Relaxed surfaces of Tl2HfO3 (P21/m)

Miller indices refer to the conventional cell with roughly a = 7.4 Å, b = 4.0 Å, c = 8.6 Å, beta = 90.8°. A slab's termination, or an adsorbate's site, needn't be the most stable one. Unless it was free, the lattice is the bulk crystal's, which may come from another functional.

A (001) slab (4 Hf, 12 O and 8 Tl atoms), relaxed in r2SCAN:
24
Lattice="3.9561 0 0 0 7.3853 0 0 0 32.0278" pbc="T T F"
Tl 2.967 4.18 7.586
O 0.989 3.447 8.804
Tl 2.967 6.893 10.063
Hf 0.989 2.831 10.632
O 0.989 0.885 10.766
O 2.967 3.189 11.065
O 0.989 3.998 12.453
O 2.967 6.324 12.507
Hf 2.967 4.416 12.837
Tl 0.989 0.366 13.225
O 2.967 4.085 14.76
Tl 0.989 5.226 15.976
Tl 2.967 2.032 16.051
O 0.989 3.173 17.268
Tl 2.967 6.892 18.803
Hf 0.989 2.843 19.191
O 0.989 0.934 19.521
O 2.967 3.261 19.575
O 0.989 4.069 20.963
O 2.967 6.373 21.262
Hf 2.967 4.428 21.396
Tl 0.989 0.365 21.965
O 2.967 3.811 23.224
Tl 0.989 3.078 24.442

A (100) slab (4 Hf, 12 O and 8 Tl atoms), relaxed in r2SCAN:
24
Lattice="3.9561 0 0 0 8.5851 0 0 0 30.7334" pbc="T T F"
Tl 2.967 1.383 7.6
O 0.989 1.087 8.982
Tl 2.967 4.189 10.185
Hf 0.989 1.134 10.906
O 2.967 0.716 11.293
O 0.989 3.028 11.389
O 0.989 7.868 12.048
O 2.967 5.559 12.128
Hf 2.967 7.485 12.47
Tl 0.989 4.415 13.361
O 2.967 7.758 14.385
Tl 2.967 1.66 14.87
Tl 0.989 7.144 15.863
O 0.989 1.045 16.348
Tl 2.967 4.388 17.373
Hf 0.989 1.318 18.264
O 0.989 3.244 18.606
O 2.967 0.936 18.685
O 2.967 5.775 19.345
O 0.989 8.088 19.44
Hf 2.967 7.669 19.827
Tl 0.989 4.614 20.548
O 2.967 7.716 21.751
Tl 0.989 7.42 23.133

A (011) slab (8 Hf, 24 O and 16 Tl atoms), relaxed in r2SCAN:
48
Lattice="7.3853 0 0 -0.1268 9.4519 0 0 0 28.8887" pbc="T T F"
Tl 0.278 8.912 7.21
O 3.193 9.429 7.914
Tl 5.251 5.158 8.063
O 6.425 1.012 8.421
Hf 4.544 1.324 8.683
O 4.077 3.212 8.933
O 3.413 6.373 8.858
Hf 2.886 8.122 9.471
O 0.944 8.201 9.539
Tl 2.116 4.467 9.731
O 4.19 0.369 10.364
Tl 0.431 1.03 10.482
Tl 6.858 6.838 11.022
O 3.199 7.717 11.491
Tl 5.209 3.465 11.718
O 3.233 4.698 12.189
O 6.32 9.004 12.206
Hf 4.406 9.265 12.322
Hf 2.805 6.409 13.03
O 4.146 1.571 13.091
O 0.881 6.581 13.136
Tl 2.048 2.726 13.47
O 3.945 8.052 13.904
Tl 0.351 8.784 14.234
Tl 6.781 5.152 14.655
O 3.187 5.884 14.984
Tl 5.21 1.758 15.419
O 3.113 2.913 15.798
O 6.251 7.355 15.753
Hf 4.327 7.528 15.859
Hf 2.726 4.671 16.567
O 0.812 4.932 16.682
O 3.899 9.238 16.7
Tl 2.05 1.02 17.171
O 3.933 6.219 17.398
Tl 0.274 7.098 17.867
Tl 6.827 3.455 18.407
O 3.069 4.115 18.525
Tl 5.143 0.017 19.158
O 6.187 5.735 19.35
Hf 4.246 5.814 19.418
O 3.182 1.272 19.955
O 3.719 7.563 20.031
Hf 2.714 3.161 20.206
O 0.834 3.472 20.467
Tl 1.881 8.778 20.826
O 3.938 4.508 20.975
Tl 6.854 5.024 21.678

A (110) slab (8 Hf, 24 O and 16 Tl atoms), relaxed in r2SCAN:
48
Lattice="8.5851 0 0 0.1091 8.3774 0 0 0 28.7103" pbc="T T F"
Tl 4.778 4.179 7.334
O 8.326 3.328 8.004
Tl 1.702 6.731 8.149
O 3.123 2.85 8.308
Hf 1.297 2.34 8.67
O 8.156 6.202 9.013
O 0.994 0.454 9.066
O 5.768 4.213 9.633
Hf 7.719 4.43 9.602
Tl 7.271 8.339 9.594
O 0.866 3.229 10.368
Tl 4.364 2.408 10.514
Tl 4.44 6.074 10.926
O 7.982 4.852 11.645
Tl 1.611 0.18 11.858
O 3.165 4.291 11.982
O 7.925 7.968 12.173
Hf 1.256 3.964 12.253
Tl 7.058 1.819 13.116
O 5.622 6.035 13.135
Hf 7.57 6.286 13.051
O 1.007 2.307 13.211
O 0.896 5.408 13.658
Tl 4.377 4.222 14.188
Tl 4.317 7.892 14.523
O 7.798 6.706 15.052
O 7.578 1.429 15.499
Tl 1.527 1.918 15.595
O 3.072 6.079 15.576
Hf 1.124 5.828 15.659
O 0.769 4.146 16.537
Hf 7.439 8.15 16.458
O 5.529 7.823 16.729
Tl 6.975 3.556 16.852
O 0.712 7.262 17.065
Tl 4.254 6.04 17.784
Tl 4.221 1.328 18.196
O 7.719 0.507 18.342
Tl 1.423 3.775 19.116
Hf 0.975 7.683 19.108
O 2.926 7.901 19.077
O 7.591 3.283 19.644
O 0.538 5.912 19.697
Hf 7.288 1.397 20.04
O 5.462 0.886 20.402
Tl 6.993 5.383 20.562
O 0.259 0.408 20.707
Tl 3.916 7.935 21.376

A (10-1) slab (4 Hf, 12 O and 8 Tl atoms), relaxed in r2SCAN:
24
Lattice="3.9561 0 0 0 11.2416 0 0 0 24.9537" pbc="T T F"
Tl 0.989 5.477 7.125
Tl 2.967 1.801 7.614
O 2.967 6.448 8.133
O 0.989 0.557 8.296
O 0.989 8.306 9.465
Hf 2.967 7.753 9.569
O 2.967 9.914 9.652
Hf 0.989 10.463 9.691
Tl 2.967 1.883 11.251
O 2.967 6.783 11.25
O 0.989 0.214 11.369
Tl 0.989 5.187 11.485
Tl 2.967 7.759 13.469
O 2.967 1.49 13.585
O 0.989 6.163 13.703
Tl 0.989 11.063 13.702
Hf 2.967 2.483 15.263
O 0.989 3.032 15.302
Hf 0.989 5.193 15.385
O 2.967 4.64 15.489
O 2.967 1.148 16.658
O 0.989 6.498 16.821
Tl 0.989 11.145 17.339
Tl 2.967 7.469 17.828

A (10-1) slab (6 Hf, 18 O and 12 Tl atoms), relaxed in r2SCAN:
36
Lattice="3.9561 0 0 0 11.2416 0 0 0 30.5931" pbc="T T F"
Tl 0.989 5.589 6.834
Tl 2.967 1.757 7.768
O 2.967 6.486 7.905
O 0.989 0.487 8.414
Hf 2.967 7.665 9.447
O 0.989 8.23 9.389
O 2.967 9.809 9.75
Hf 0.989 10.371 9.784
O 2.967 6.588 11.065
Tl 2.967 1.774 11.368
O 0.989 0.109 11.473
Tl 0.989 5.108 11.601
Tl 2.967 7.986 13.104
O 2.967 1.488 13.734
O 0.989 6.466 13.706
Tl 0.989 11.04 13.854
O 0.989 3.297 15.148
Hf 2.967 2.73 15.242
O 2.967 4.88 15.445
Hf 0.989 5.448 15.351
Tl 2.967 8.379 16.74
O 2.967 1.711 16.887
O 0.989 6.69 16.859
Tl 0.989 0.192 17.489
Tl 2.967 3.07 18.992
O 2.967 8.069 19.121
Tl 0.989 6.404 19.225
O 0.989 1.589 19.528
Hf 2.967 9.048 20.809
O 0.989 9.61 20.844
Hf 0.989 0.513 21.147
O 2.967 11.189 21.204
O 2.967 7.69 22.179
O 0.989 1.692 22.688
Tl 0.989 6.421 22.825
Tl 2.967 2.588 23.759

A (101) slab (4 Hf, 12 O and 8 Tl atoms), relaxed in r2SCAN with the first 12 atoms held:
24
Lattice="3.9561 0 0 0 11.4069 0 0 0 28.8731" pbc="T T F"
O 0.989 2.141 12.409
Hf 2.967 2.095 12.979
Tl 2.967 5.742 13.058
Tl 2.967 9.464 13.283
O 2.967 0.384 13.915
O 2.967 3.517 14.292
O 0.989 6.21 14.581
O 0.989 9.343 14.958
Tl 0.989 0.263 15.59
Tl 0.989 3.985 15.815
Hf 0.989 7.632 15.894
O 2.967 7.586 16.465
Tl 2.967 0.512 7.871
O 0.989 1.507 8.84
Tl 2.967 5.974 9.47
O 0.989 4.593 9.764
Hf 0.989 2.745 10.333
O 2.967 2.593 10.886
O 0.989 7.134 17.987
Hf 2.967 6.982 18.54
O 2.967 5.134 19.109
Tl 0.989 3.753 19.403
O 2.967 8.22 20.033
Tl 0.989 9.215 21.002

A (111) slab (8 Hf, 24 O and 16 Tl atoms), relaxed in r2SCAN with the first 22 atoms held:
48
Lattice="8.3781 0 0 1.7563 9.2881 0 0 0 27.1512" pbc="T T F"
O 2.167 7.927 11.242
O 4.235 5.554 11.461
Tl 6.006 3.959 11.828
Hf 4.403 0.566 11.925
Tl 8.316 1.034 11.958
Tl 8.329 6.922 11.97
Hf 3.863 7.39 12.003
Tl 2.26 3.998 12.101
O 4.031 2.402 12.468
O 6.099 0.029 12.686
O 4.874 8.881 13.205
O 3.281 7.032 13.946
O 8.677 6.595 14.465
O 2.367 4.223 14.684
Tl 4.138 2.627 15.051
Hf 4.291 8.523 15.148
Tl 6.461 5.59 15.193
Hf 1.995 6.058 15.226
Tl 8.204 8.991 15.181
Tl 8.77 2.666 15.324
O 2.163 1.07 15.691
O 5.988 7.985 15.909
Tl 7.433 5.374 7.481
O 5.341 0.352 7.583
O 2.168 0.057 8.228
O 5.828 6.85 8.273
O 5.953 3.661 8.417
Tl 1.56 2.277 8.583
Hf 6.12 1.746 8.708
Tl 4.086 5.245 8.73
Tl 1.82 8.159 8.666
Hf 5.672 8.728 8.73
O 7.867 1.256 9.445
O 4.785 1.158 10.013
O 5.242 8.339 10.748
O 2.913 7.573 16.403
O 1.614 5.467 17.138
O 6.909 5.368 17.706
Tl 2.312 1.38 18.421
Hf 8.657 4.878 18.444
Hf 2.482 7.184 18.421
Tl 6.334 7.754 18.486
Tl 4.839 4.347 18.569
O 8.823 2.964 18.735
O 4.231 6.568 18.924
O 2.327 9.063 18.878
O 9.436 6.273 19.569
Tl 7.344 1.25 19.67
